Relaxed surfaces of B2O3 (Ia-3)

Miller indices refer to the conventional cell with roughly a = 12.9 Å. A slab's termination, or an adsorbate's site, needn't be the most stable one. Unless it was free, the lattice is the bulk crystal's, which may come from another functional.

A (110) slab (48 B and 72 O atoms), relaxed in r2SCAN:
120
Lattice="11.1243 0 0 -3.7081 10.4881 0 0 0 31.6936" pbc="T T F"
O -0.699 8.117 7.454
B -1.168 6.908 7.836
O 8.594 6.749 7.903
B 0.273 8.915 7.961
O 1.571 8.486 8.091
O -0.341 5.871 8.212
O -0.093 10.174 8.384
B 8.086 5.68 8.586
B -0.887 4.703 8.699
B 2.465 9.26 8.787
O 8.882 4.602 8.89
O -0.096 3.629 8.963
O 6.779 5.703 8.971
O 3.731 8.821 9.006
B 4.508 0.453 9.084
O 5.797 0.006 9.263
O 1.972 2.543 9.319
O 4.189 1.638 9.646
B 1.092 3.566 9.602
B 3.203 2.51 9.933
O 5.807 9.327 10.03
B 4.462 9.064 10.121
B 6.275 6.01 10.178
O 4.922 5.919 10.383
O 1.408 4.524 10.55
O 3.495 3.449 10.897
B 2.66 4.522 11.104
O -3.381 10.231 11.057
O 7.097 6.387 11.227
B 6.485 9.73 11.153
O 3.849 9.024 11.36
B 4.42 5.931 11.666
B 0.828 0.751 11.812
O 3.121 5.565 11.851
O 2.14 0.716 12.224
O 0.031 1.824 12.152
O 5.901 9.621 12.398
B 6.584 6.461 12.498
B 4.568 9.313 12.501
O 5.23 6.288 12.714
B 0.495 2.772 13.032
B 2.602 1.66 13.12
O -0.307 3.783 13.433
O 1.797 2.709 13.487
O 7.398 6.721 13.55
O 3.854 1.547 13.622
O 5.804 0.215 13.745
O 3.975 9.266 13.713
B 4.48 0.422 14.042
B 2.696 9.51 14.086
B -0.269 4.463 14.607
O -0.243 5.837 14.608
O 7.472 4.665 14.71
B 7.518 6.044 14.714
O 2.007 8.582 14.829
O 0.079 9.981 14.788
B 0.68 8.796 15.139
O -0.286 3.77 15.797
B -0.093 6.517 15.799
O -0.026 7.866 15.813
O 7.442 2.622 15.881
B 7.509 3.971 15.895
O 7.702 6.718 15.896
B 6.736 1.692 16.554
O 7.337 0.507 16.906
O 5.41 1.906 16.865
B -0.102 4.444 16.98
O -0.056 5.823 16.984
O 7.659 4.651 17.085
B 7.685 6.025 17.086
B 4.72 0.978 17.608
B 2.937 10.066 17.651
O 1.612 10.273 17.948
O 3.441 1.222 17.981
O 0.018 3.767 18.144
O 3.562 8.941 18.071
O 5.619 7.779 18.207
O 7.723 6.706 18.261
B 4.814 8.828 18.574
B 6.922 7.717 18.662
O 2.186 4.2 18.979
B 2.848 1.175 19.193
B 0.832 4.028 19.196
O 1.516 0.867 19.296
O 7.385 8.664 19.542
O 5.277 9.773 19.47
O 4.295 4.923 19.843
B 6.588 9.737 19.882
B 2.996 4.557 20.028
O 3.567 1.465 20.334
B 0.931 0.759 20.54
O 0.319 4.101 20.467
O 10.797 0.257 20.636
B 4.757 5.966 20.589
O 3.921 7.039 20.797
O 6.008 5.964 21.144
O 2.495 4.569 21.31
B 1.142 4.478 21.516
B 2.954 1.424 21.572
O 1.61 1.161 21.663
B 4.213 7.978 21.761
O 3.227 8.85 22.047
B 6.324 6.922 22.092
O 5.444 7.945 22.375
O 1.619 10.482 22.431
B 2.908 10.035 22.61
O 3.685 1.667 22.688
O 0.637 4.785 22.723
O 7.512 6.859 22.731
O -1.466 5.886 22.804
B 4.951 1.228 22.907
B 8.303 5.785 22.995
B -0.67 4.808 23.107
O 7.509 0.314 23.31
O 7.758 4.617 23.481
O 5.845 2.002 23.602
B 7.143 1.573 23.733
O -1.178 3.739 23.791
B 8.584 3.58 23.857
O 8.115 2.371 24.24
